Relaxed surfaces of Sr2TmBiO6 (P21/c)

Miller indices refer to the conventional cell with roughly a = 5.9 Å, b = 6.0 Å, c = 10.2 Å, beta = 124.9°. A slab's termination, or an adsorbate's site, needn't be the most stable one. Unless it was free, the lattice is the bulk crystal's, which may come from another functional.

A (001) slab (4 Bi, 24 O, 8 Sr and 4 Tm atoms), relaxed in r2SCAN with the first 17 atoms held:
40
Lattice="5.8622 0 0 0 5.955 0 0 0 30.4229" pbc="T T F"
Tm 0.013 0 12.254
Bi 2.945 2.978 12.254
O 1.764 1.277 12.64
O 1.27 4.193 12.627
Sr 0.074 2.738 14.338
O 3.451 3.14 14.288
Sr 2.891 5.715 14.337
O 5.376 0.162 14.387
O 1.695 1.215 16.048
O 1.2 4.255 16.035
Bi 0.02 0 16.421
Tm 2.951 2.978 16.421
O 4.702 1.7 16.808
O 4.208 4.74 16.795
Sr 3.012 0.24 18.506
Sr 5.828 3.217 18.505
O 0.527 5.793 18.456
O 1.624 1.255 7.847
O 1.173 4.282 7.81
Tm 2.85 3.009 8.105
Bi 0.047 0.005 8.174
O 4.554 1.576 8.447
O 4.282 4.643 8.462
Sr 2.996 0.211 10.108
Sr 5.796 3.173 10.087
O 2.462 2.852 10.175
O 0.499 5.819 10.162
O 4.605 1.76 11.857
O 4.117 4.674 11.861
O 2.471 2.814 18.571
O 4.674 1.809 20.258
O 4.071 4.729 20.275
Bi 2.931 2.962 20.614
Tm 0.045 5.924 20.637
O 1.192 4.096 20.934
O 1.829 1.207 20.965
Sr 5.776 2.63 22.5
Sr 3.108 5.688 22.507
O 3.367 3.158 22.647
O 5.41 0.244 22.702

A (10-1) slab (4 Bi, 24 O, 8 Sr and 4 Tm atoms), relaxed in r2SCAN:
40
Lattice="5.955 0 0 0 8.3354 0 0 0 26.7054" pbc="T T F"
O 1.853 4.226 8.032
O 2.073 8.267 8.073
O 5.661 2.134 8.452
Sr 3.087 2.021 8.677
Sr 3.106 6.274 8.874
Tm 0.242 0.046 8.952
Bi 0.121 4.101 9.044
O 5.712 6.2 9.083
O 4.21 3.966 10.012
O 4.235 0.312 10.232
O 1.149 0.32 10.83
O 1.047 3.866 10.839
O 2.749 6.301 11.347
Sr 5.678 2.029 11.906
Tm 2.963 4.186 11.867
Sr 0.183 6.267 11.914
Bi 2.966 8.332 11.864
O 3.125 2.049 12.339
O 4.719 4.544 13.143
O 4.66 7.941 13.079
O 1.682 4.576 13.626
O 1.742 7.973 13.562
O 0.147 2.132 14.366
Sr 2.7 2.153 14.799
Bi 5.943 4.186 14.841
Sr 3.161 6.25 14.791
Tm 5.94 8.332 14.839
O 5.727 6.216 15.358
O 4.025 0.316 15.867
O 4.127 3.861 15.875
O 1.257 3.869 16.473
O 1.232 0.216 16.693
O 2.735 6.317 17.622
Bi 3.098 0.081 17.661
Tm 3.22 4.136 17.754
Sr 0.129 6.243 17.831
Sr 0.109 2.161 18.028
O 2.684 2.048 18.253
O 5.05 4.25 18.632
O 4.831 8.291 18.673

A (11-1) slab (6 Bi, 36 O, 12 Sr and 6 Tm atoms), relaxed in r2SCAN with the first 20 atoms held:
60
Lattice="8.3354 0 0 0.0094 8.3563 0 0 0 26.5253" pbc="T T F"
O 6.315 8.053 11.878
O 0.385 6.25 12.009
O 3.793 6.153 11.999
O 2.142 3.644 12.105
Tm 0.009 4.113 12.35
Bi 4.177 4.113 12.35
Bi 0.014 8.291 12.35
Tm 4.182 8.291 12.35
O 6.212 4.581 12.595
O 7.97 1.975 12.691
O 4.561 2.073 12.701
O 2.04 0.172 12.822
Sr 2.098 6.299 14.23
Sr 2.094 2.202 14.312
O 3.807 4.422 14.396
O 7.965 7.907 14.384
O 0.398 4.43 14.493
O 4.557 7.916 14.481
Sr 6.261 1.78 14.566
Sr 6.266 6.038 14.648
O 6.339 4.146 7.767
O 3.989 2.006 7.964
O 0.254 2.124 7.98
O 2.159 8.037 7.979
Tm 0.03 0.008 8.218
Tm 4.258 4.119 8.19
Bi 8.308 4.132 8.265
Bi 4.167 8.348 8.287
O 6.212 0.098 8.535
O 2.054 4.295 8.536
O 8.241 6.195 8.582
O 4.322 6.288 8.588
Sr 2.095 2.155 10.008
Sr 2.1 6.363 10.072
O 7.939 3.801 10.249
O 0.357 0.31 10.282
O 3.806 0.327 10.271
O 4.541 3.822 10.262
Sr 6.272 6.083 10.283
Sr 6.252 1.897 10.41
O 6.322 3.774 16.127
O 3.751 1.915 16.224
O 0.442 2.018 16.226
O 2.155 7.737 16.25
Bi 0.044 4.058 16.549
Bi 4.197 8.225 16.53
Tm 4.146 4.049 16.581
Tm 8.34 8.239 16.564
O 6.215 0.393 16.731
O 4.623 6.185 16.843
O 7.961 6.097 16.868
O 2.047 4.358 17.088
Sr 2.047 1.957 18.337
Sr 2.053 6.542 18.396
O 0.493 0.089 18.633
O 3.834 0.096 18.571
Sr 6.219 1.985 18.562
O 7.959 3.733 18.586
Sr 6.238 5.635 18.578
O 4.676 3.794 18.657

A (010) slab (4 Bi, 24 O, 8 Sr and 4 Tm atoms), relaxed in r2SCAN:
40
Lattice="5.8622 0 0 -0.0134 8.3354 0 0 0 26.8871" pbc="T T F"
O 4.716 0.128 7.992
O 4.917 4.078 8.08
O 2.424 2.02 8.729
Sr 5.738 6.195 8.751
Tm 3.096 4.082 8.987
Bi 3.029 0.059 9.074
Sr 5.854 2.124 9.076
O 3.145 6.285 9.058
O 1.187 8.054 10.031
O 1.186 4.525 10.248
O 4.007 0.336 10.839
O 4.066 3.834 10.857
Sr 2.845 6.197 11.7
O 0.484 2.126 11.772
Tm 0.012 0.019 11.931
Bi 0.005 4.153 11.931
O 5.378 6.209 12.028
Sr 2.967 2.1 12.291
O 1.686 4.52 13.172
O 1.756 7.974 13.213
O 4.623 0.352 13.715
O 4.694 3.806 13.674
Sr 0.029 6.268 14.596
O 2.454 2.041 14.859
Tm 2.936 4.187 14.956
Bi 2.929 8.32 14.956
O 3.408 6.294 15.115
Sr 5.783 2.029 15.187
O 1.069 4.504 16.048
O 1.128 8.002 16.03
O 4.123 0.357 16.639
O 4.125 3.886 16.856
O 0.221 2.118 17.829
Bi 0.091 4.227 17.813
Sr 2.916 6.292 17.812
Tm 0.158 8.249 17.9
Sr 2.814 2.027 18.136
O 5.349 6.188 18.158
O 1.979 8.246 18.807
O 1.778 4.296 18.896

A (111) slab (8 Bi, 48 O, 16 Sr and 8 Tm atoms), relaxed in r2SCAN:
80
Lattice="8.3563 0 0 -0.1406 11.7953 0 0 0 26.9333" pbc="T T F"
O 8.224 4.643 7.964
O 0.068 10.597 8.003
O 4.187 0.813 8.145
O 4.036 6.704 8.155
O 6.318 8.574 8.585
Sr 6.207 5.916 8.819
Sr 2.012 5.831 8.941
Sr 6.217 11.724 8.935
O 6.413 2.482 9.049
Tm 4.229 2.627 9.049
Bi 0.051 3.031 9.148
Tm 4.211 8.53 9.054
Bi -0.076 8.942 9.129
Sr 2.18 11.536 9.115
O 2.145 3.282 9.154
O 2.034 8.835 9.336
O 0.381 1.164 10.019
O 8.224 7.035 10.003
O 4.396 10.52 10.264
O 4.717 4.56 10.376
O 7.889 9.994 10.818
O 3.996 1.727 10.947
O 8.201 3.994 10.934
O 4.466 7.645 10.94
O 2.208 5.802 11.487
Tm 0.119 0.006 11.939
Sr 6.121 2.995 11.944
Sr 2.106 3.078 11.901
O 2.106 11.29 11.896
O 6.338 0.44 12.047
Bi 4.251 5.839 11.983
Tm 0.076 5.912 11.97
Bi 4.159 11.721 11.985
Sr 2.345 8.752 12.058
Sr 6.345 8.699 12.22
O 6.299 5.958 12.454
O 3.973 4.129 13.192
O 0.31 7.741 13.154
O 4.477 10.023 13.192
O 0.56 1.69 13.296
O 3.787 7.093 13.637
O 0.374 4.655 13.741
O 8.086 10.556 13.741
O 4.037 1.042 13.78
O 6.404 2.825 14.479
Sr 6.358 0.084 14.713
Sr 2.002 0.031 14.875
O 6.365 8.344 14.886
Bi 0.047 8.858 14.948
Bi 0.096 2.944 14.95
Tm 4.27 2.871 14.963
Sr 2.241 5.705 15.032
Sr 6.582 5.788 14.989
Tm 4.228 8.778 14.994
O 2.1 9.289 15.037
O 2.139 2.981 15.446
O 8.237 1.138 15.993
O 4.502 4.789 15.999
O 0.35 7.056 15.986
O 4.673 10.584 16.115
O 7.986 4.223 16.557
O 8.166 10.058 16.669
O 4.479 1.748 16.93
O 3.966 7.62 16.914
O 2.173 11.744 17.597
O 2.201 5.501 17.779
Bi 4.296 5.752 17.785
Sr 2.026 9.042 17.819
Bi 4.282 11.636 17.804
Tm 0.136 0.253 17.88
Tm 0.118 6.157 17.884
O 6.29 6.301 17.885
Sr 2.335 2.953 17.992
Sr 6.345 8.854 17.998
Sr 6.496 2.868 18.115
O 6.385 0.21 18.349
O 0.311 2.08 18.778
O 0.16 7.97 18.788
O 4.138 9.982 18.93
O 4.479 4.14 18.969

A (11-3) slab (8 Bi, 48 O, 16 Sr and 8 Tm atoms), relaxed in r2SCAN:
80
Lattice="8.3563 0 0 0.1218 11.8089 0 0 0 26.779" pbc="T T F"
O 4.014 1.792 7.942
O 4.082 7.623 7.864
O 8.268 3.808 8.051
O 0.226 9.71 8.072
O 6.23 0.026 8.54
Sr 6.317 2.714 8.778
Sr 1.968 2.863 8.888
Sr 6.53 8.813 8.912
Bi 4.227 0.123 9.049
O 2.256 5.429 9.024
Tm 8.406 5.615 8.983
Bi 4.265 6.024 9.046
O 6.355 6.292 9.046
Sr 2.228 8.876 9.018
Tm 8.44 11.514 9.009
O 2.257 11.768 9.296
O 4.467 10.013 9.869
O 4.684 4.222 10.044
O 8.102 1.674 10.252
O 0.433 7.56 10.252
O 4.506 1.104 10.812
O 4.004 7.037 10.8
O 7.98 10.502 10.783
O 8.218 4.736 10.896
O 2.12 2.984 11.423
Sr 2.042 5.794 11.799
Sr 6.197 5.848 11.849
O 2.163 9.373 11.844
Bi 0.081 2.916 11.922
Tm 4.248 2.99 11.901
Bi 0.128 8.82 11.907
Tm 4.298 8.911 11.877
Sr 2.297 0.096 11.998
O 6.428 8.362 11.955
Sr 6.448 0.181 12.132
O 6.382 2.93 12.381
O 0.324 1.167 13.077
O 3.962 4.783 13.127
O 4.624 10.68 13.123
O 0.581 7.221 13.205
O 3.794 1.657 13.574
O 0.413 4.095 13.652
O 4.051 7.711 13.702
O 8.229 10.007 13.656
O 6.35 5.948 14.398
Sr 6.283 8.696 14.647
O 6.304 0.516 14.824
Sr 2.078 8.782 14.781
Bi 4.247 0.058 14.872
Sr 6.535 3.029 14.93
Tm 0.127 5.888 14.878
Bi 4.294 5.962 14.857
O 2.334 11.313 14.935
Tm 0.199 11.776 14.902
Sr 2.333 3.083 14.98
O 2.255 5.893 15.356
O 4.513 4.142 15.883
O 0.371 1.841 15.979
O 8.226 7.774 15.967
O 4.873 10.185 15.996
O 3.942 1.318 16.527
O 4.63 7.203 16.527
O 8.047 4.655 16.735
O 8.386 10.673 16.91
O 2.24 8.919 17.483
O 6.377 2.586 17.733
Bi 0.11 2.854 17.733
Bi 0.148 8.755 17.73
Sr 2.147 0.002 17.761
Tm 4.325 3.263 17.796
O 2.119 3.449 17.755
Tm 4.413 9.173 17.77
Sr 6.201 0.065 17.867
Sr 2.407 6.015 17.891
Sr 6.414 6.164 18.001
O 6.501 8.852 18.239
O 4.463 5.07 18.728
O 4.271 10.976 18.707
O 0.361 7.086 18.837
O 0.293 1.255 18.915
